Relaxed structures: BeP2

One point defect at a time was put into BeP2: Be-on-P antisite (site 2 of 4); H interstitial; Cu interstitial. The perfect cell has 24 atoms. Its lattice was held, and the atoms relaxed.

BeP2 (P21/c), relaxed in r2SCAN (our DFT code):
{"group": "P2_1/c", "cell": {"a": 8.194, "b": 6.888, "c": 7.084, "beta": 102.48}, "sites": [["Be", "4e", 0.0908, 0.2494, 0.3974], ["Be", "4e", 0.3874, 0.5941, 0.2223], ["P", "4e", 0.0567, 0.7462, 0.8894], ["P", "4e", 0.2366, 0.5132, 0.4304], ["P", "4e", 0.2401, 0.5106, 0.9383], ["P", "4e", 0.389, 0.5812, 0.7212]]}

BeP2 (P21/c), relaxed in SG4 (VASP):
{"group": "P2_1/c", "cell": {"a": 8.107, "b": 6.827, "c": 7.013, "beta": 102.49}, "sites": [["Be", "4e", 0.0918, 0.2496, 0.3977], ["Be", "4e", 0.3877, 0.5955, 0.2224], ["P", "4e", 0.0552, 0.7458, 0.889], ["P", "4e", 0.2366, 0.5129, 0.4291], ["P", "4e", 0.2407, 0.5099, 0.9395], ["P", "4e", 0.3902, 0.5826, 0.7212]]}

BeP2 (P21/c), relaxed in HISS (our DFT code):
{"group": "P2_1/c", "cell": {"a": 8.167, "b": 6.85, "c": 7.039, "beta": 102.44}, "sites": [["Be", "4e", 0.0907, 0.2494, 0.3974], ["Be", "4e", 0.3877, 0.5937, 0.2225], ["P", "4e", 0.0579, 0.7465, 0.8897], ["P", "4e", 0.2366, 0.5136, 0.431], ["P", "4e", 0.24, 0.5112, 0.9379], ["P", "4e", 0.3877, 0.5811, 0.721]]}

A neutral Be-on-P antisite (site 2 of 4) in BeP2 (P21/c), 24-atom cell, spin-polarized, relaxed in r2SCAN (our DFT code):
24
Lattice="0 6.888 0 -1.5287 0 6.9173 8.1941 0 -0.0028" pbc="T T T"
P 6.136 0.085 0.443
P 6.172 3.358 0.424
Be 7.284 5.174 0.682
P 7.571 1.719 0.758
Be 3.103 4.25 1.276
P 2.854 6.386 1.507
Be 4.613 0.663 1.907
P 4.606 2.894 1.937
P -0.129 5.112 2.629
Be 0.101 1.555 2.706
P 1.292 6.726 3.033
Be 0.874 3.516 3.448
P 5.37 0.089 3.874
P 5.387 3.381 3.956
Be 6.545 5.191 4.124
P 6.818 1.729 4.212
P 2.123 3.997 5.042
Be 2.095 6.205 4.996
P 3.809 0.579 5.364
Be 3.839 2.796 5.407
P -0.897 5.165 6.128
Be -0.62 1.736 6.21
P 0.525 6.814 6.401
P 0.513 3.536 6.511

A neutral Be-on-P antisite (site 2 of 4) in BeP2 (P21/c), 24-atom cell, spin-polarized, relaxed in PBEsol (our DFT code) (doubtful):
24
Lattice="0 6.8508 0 -1.5197 0 6.8752 8.1349 0 -0.0052" pbc="T T T"
P 6.083 0.083 0.432
P 6.121 3.346 0.411
P 7.523 1.71 0.739
Be 7.22 5.151 0.653
Be 3.02 4.203 1.333
P 2.846 6.342 1.507
Be 4.585 0.666 1.888
P 4.558 2.866 1.926
P -0.124 5.086 2.584
Be 0.092 1.539 2.668
P 1.29 6.716 3.027
Be 0.855 3.499 3.466
P 5.344 0.09 3.832
P 5.346 3.367 3.938
Be 6.504 5.158 4.081
P 6.799 1.731 4.183
P 2.122 3.986 5.031
Be 2.08 6.17 4.968
P 3.773 0.582 5.312
Be 3.816 2.773 5.37
P -0.899 5.134 6.076
Be -0.605 1.724 6.169
P 0.529 6.778 6.358
P 0.504 3.509 6.488

A neutral Be-on-P antisite (site 2 of 4) in BeP2 (P21/c), 24-atom cell, spin-polarized, relaxed in r2SCAN+D3(BJ)-ATM (our DFT code):
24
Lattice="0 6.8567 0 -1.5219 0 6.8872 8.1564 0 -0.003" pbc="T T T"
P 6.106 0.083 0.442
P 6.139 3.346 0.422
Be 7.246 5.151 0.675
P 7.538 1.714 0.753
Be 3.078 4.228 1.283
P 2.844 6.357 1.503
Be 4.591 0.661 1.898
P 4.577 2.879 1.932
P -0.127 5.085 2.613
Be 0.106 1.55 2.692
P 1.287 6.699 3.023
Be 0.874 3.492 3.43
P 5.349 0.087 3.853
P 5.359 3.369 3.942
Be 6.515 5.167 4.103
P 6.792 1.725 4.194
P 2.117 3.979 5.019
Be 2.087 6.176 4.975
P 3.79 0.577 5.338
Be 3.821 2.782 5.383
P -0.896 5.141 6.098
Be -0.614 1.729 6.183
P 0.525 6.786 6.371
P 0.511 3.517 6.485

A neutral H interstitial in BeP2 (P21/c), 24-atom cell, relaxed in r2SCAN (our DFT code):
25
Lattice="0 6.888 0 -1.5287 0 6.9173 8.1941 0 -0.0028" pbc="T T T"
P 6.142 3.331 0.423
P 6.123 0.05 0.552
Be 7.274 5.144 0.736
P 7.546 1.699 0.802
Be 2.809 4.096 1.567
P 2.833 6.314 1.553
Be 4.565 0.64 1.92
P 4.562 2.852 1.861
P -0.117 5.185 2.711
Be 0.135 1.689 2.781
P 1.274 3.502 3.005
P 1.306 6.796 3.082
P 5.589 3.414 3.749
P 5.324 0.098 3.869
Be 6.573 5.259 4.178
P 6.788 1.67 4.26
H 4.424 3.317 4.588
Be 2.044 6.188 5.043
P 2.008 3.963 5.056
P 3.783 0.484 5.459
Be 3.478 2.582 5.718
P -0.947 5.155 6.178
Be -0.655 1.711 6.254
P 0.503 6.789 6.453
P 0.449 3.516 6.553

A neutral H interstitial in BeP2 (P21/c), 24-atom cell, relaxed in PBEsol (our DFT code):
25
Lattice="0 6.8508 0 -1.5197 0 6.8752 8.1349 0 -0.0052" pbc="T T T"
P 6.112 3.317 0.409
P 6.078 0.043 0.556
Be 7.22 5.115 0.733
P 7.508 1.685 0.804
P 2.819 6.274 1.546
Be 2.796 4.081 1.559
P 4.523 2.831 1.839
Be 4.527 0.646 1.902
P -0.124 5.154 2.694
Be 0.135 1.68 2.775
P 1.271 3.477 2.978
P 1.297 6.762 3.077
P 5.543 3.401 3.724
P 5.283 0.091 3.832
P 6.743 1.659 4.243
Be 6.519 5.231 4.15
H 4.328 3.344 4.539
P 1.999 3.948 5.027
Be 2.033 6.141 5.012
P 3.752 0.477 5.419
Be 3.463 2.564 5.674
P -0.95 5.124 6.14
Be -0.644 1.696 6.221
P 0.504 6.752 6.404
P 0.446 3.489 6.527

A neutral H interstitial in BeP2 (P21/c), 24-atom cell, relaxed in r2SCAN+D3(BJ)-ATM (our DFT code):
25
Lattice="0 6.8567 0 -1.5219 0 6.8872 8.1564 0 -0.003" pbc="T T T"
P 6.116 3.318 0.419
P 6.095 0.046 0.552
Be 7.24 5.12 0.732
P 7.516 1.689 0.803
P 2.823 6.286 1.548
Be 2.799 4.079 1.56
Be 4.542 0.639 1.911
P 4.538 2.84 1.851
P -0.118 5.16 2.697
Be 0.135 1.682 2.774
P 1.271 3.483 2.989
P 1.301 6.768 3.073
P 5.557 3.401 3.736
P 5.298 0.093 3.849
P 6.756 1.663 4.246
Be 6.54 5.234 4.158
H 4.384 3.32 4.563
P 2.003 3.945 5.033
Be 2.037 6.157 5.021
P 3.765 0.478 5.433
Be 3.469 2.569 5.687
P -0.944 5.13 6.149
Be -0.649 1.701 6.23
P 0.503 6.759 6.423
P 0.45 3.496 6.527

A neutral H interstitial in BeP2 (P21/c), 24-atom cell, relaxed in HSE06 (our DFT code):
25
Lattice="0 6.8635 0 -1.5227 0 6.8907 8.1802 0 0.0012" pbc="T T T"
P 6.134 3.319 0.426
P 6.114 0.046 0.555
Be 7.265 5.125 0.735
P 7.53 1.689 0.804
P 2.83 6.291 1.547
Be 2.807 4.08 1.559
Be 4.557 0.642 1.906
P 4.556 2.84 1.855
P -0.113 5.167 2.697
Be 0.132 1.683 2.772
P 1.273 3.491 2.993
P 1.307 6.774 3.067
P 5.578 3.404 3.745
P 5.319 0.097 3.851
P 6.774 1.665 4.248
Be 6.566 5.242 4.163
H 4.423 3.31 4.582
P 2.007 3.952 5.034
Be 2.046 6.167 5.023
P 3.783 0.479 5.443
Be 3.457 2.56 5.722
Be -0.653 1.706 6.23
P -0.939 5.141 6.152
P 0.508 6.769 6.431
P 0.453 3.504 6.522

A neutral Cu interstitial in BeP2 (P21/c), 24-atom cell, relaxed in r2SCAN (our DFT code):
25
Lattice="0 6.888 0 -1.5287 0 6.9173 8.1941 0 -0.0028" pbc="T T T"
P 6.11 3.27 0.398
P 6.13 0.017 0.542
Be 7.284 5.083 0.708
P 7.56 1.662 0.762
Be 2.843 4.031 1.548
P 2.835 6.243 1.546
Be 4.566 0.583 1.924
P 4.566 2.794 1.92
Be 0.128 1.643 2.748
P -0.141 5.091 2.685
P 1.284 3.446 2.915
P 1.274 6.724 3.046
P 5.403 0.01 3.836
P 5.347 3.255 3.947
P 6.813 1.63 4.244
Be 6.541 5.084 4.168
P 2.012 3.859 4.977
Be 2.038 6.145 4.985
Cu 4.093 4.916 5.31
P 3.849 0.439 5.392
Be 3.77 2.64 5.37
Be -0.624 1.641 6.227
P -0.897 5.075 6.162
P 0.535 6.717 6.434
P 0.496 3.444 6.559

A neutral Cu interstitial in BeP2 (P21/c), 24-atom cell, relaxed in PBEsol (our DFT code):
25
Lattice="0 6.8508 0 -1.5197 0 6.8752 8.1349 0 -0.0052" pbc="T T T"
P 6.06 3.25 0.381
P 6.074 0.015 0.537
Be 7.218 5.054 0.688
P 7.52 1.652 0.751
Be 2.826 4.02 1.536
P 2.816 6.202 1.535
Be 4.522 0.587 1.908
P 4.521 2.771 1.905
Be 0.13 1.635 2.73
P -0.161 5.064 2.662
P 1.276 3.427 2.884
P 1.259 6.689 3.034
P 5.358 0.006 3.801
P 5.298 3.236 3.93
Be 6.473 5.051 4.141
P 6.774 1.619 4.216
P 2.003 3.855 4.944
Be 2.037 6.095 4.952
P 3.807 0.449 5.348
Be 3.733 2.628 5.328
Cu 4.115 4.898 5.361
P -0.902 5.048 6.118
Be -0.61 1.629 6.185
P 0.539 6.683 6.382
P 0.493 3.421 6.525

A neutral Cu interstitial in BeP2 (P21/c), 24-atom cell, relaxed in SG4 (VASP):
25
Lattice="0 6.827 0 -1.5135 0 6.8477 8.1067 0 -0.004" pbc="T T T"
P 6.039 3.231 0.383
P 6.049 0.014 0.53
P 7.494 1.642 0.747
Be 7.191 5.033 0.684
Be 2.818 4.008 1.53
P 2.804 6.179 1.527
Be 4.503 0.585 1.899
P 4.505 2.759 1.899
Be 0.129 1.627 2.718
P -0.162 5.048 2.65
P 1.27 3.416 2.872
P 1.255 6.665 3.022
P 5.335 0.005 3.786
P 5.283 3.221 3.914
Be 6.449 5.032 4.124
P 6.749 1.61 4.199
P 1.997 3.847 4.924
Be 2.034 6.07 4.932
P 3.789 0.459 5.323
Be 3.72 2.623 5.305
Cu 4.13 4.894 5.376
P -0.897 5.029 6.092
Be -0.607 1.622 6.158
P 0.537 6.658 6.354
P 0.494 3.408 6.497

A neutral Cu interstitial in BeP2 (P21/c), 24-atom cell, relaxed in r2SCAN+D3(BJ)-ATM (our DFT code):
25
Lattice="0 6.8567 0 -1.5219 0 6.8872 8.1564 0 -0.003" pbc="T T T"
P 6.081 3.256 0.395
P 6.096 0.014 0.54
Be 7.246 5.06 0.704
P 7.528 1.653 0.759
Be 2.831 4.015 1.543
P 2.824 6.214 1.541
Be 4.542 0.582 1.915
P 4.541 2.78 1.91
Be 0.129 1.635 2.737
P -0.146 5.068 2.672
P 1.28 3.428 2.9
P 1.268 6.695 3.036
P 5.374 0.008 3.818
P 5.321 3.239 3.93
Be 6.506 5.059 4.15
P 6.785 1.62 4.227
P 2.004 3.844 4.956
Be 2.031 6.116 4.964
Be 3.75 2.629 5.347
Cu 4.092 4.899 5.278
P 3.824 0.442 5.368
P -0.896 5.053 6.135
Be -0.618 1.633 6.201
P 0.536 6.688 6.405
P 0.495 3.426 6.534

A neutral Cu interstitial in BeP2 (P21/c), 24-atom cell, relaxed in HSE06 (our DFT code):
25
Lattice="0 6.8635 0 -1.5227 0 6.8907 8.1802 0 0.0012" pbc="T T T"
P 6.101 3.248 0.404
P 6.114 0.019 0.54
Be 7.271 5.062 0.708
P 7.55 1.652 0.762
Be 2.837 4.013 1.54
P 2.826 6.214 1.536
Be 4.553 0.581 1.913
P 4.557 2.776 1.914
Be 0.128 1.634 2.738
P -0.141 5.074 2.673
P 1.282 3.433 2.91
P 1.273 6.697 3.031
P 5.39 0.013 3.817
P 5.341 3.236 3.929
Be 6.526 5.065 4.149
P 6.799 1.621 4.228
P 2.011 3.859 4.958
Be 2.04 6.126 4.967
Be 3.766 2.636 5.346
P 3.843 0.456 5.371
Cu 4.135 4.914 5.372
P -0.895 5.056 6.132
Be -0.624 1.634 6.197
P 0.534 6.693 6.406
P 0.498 3.429 6.522
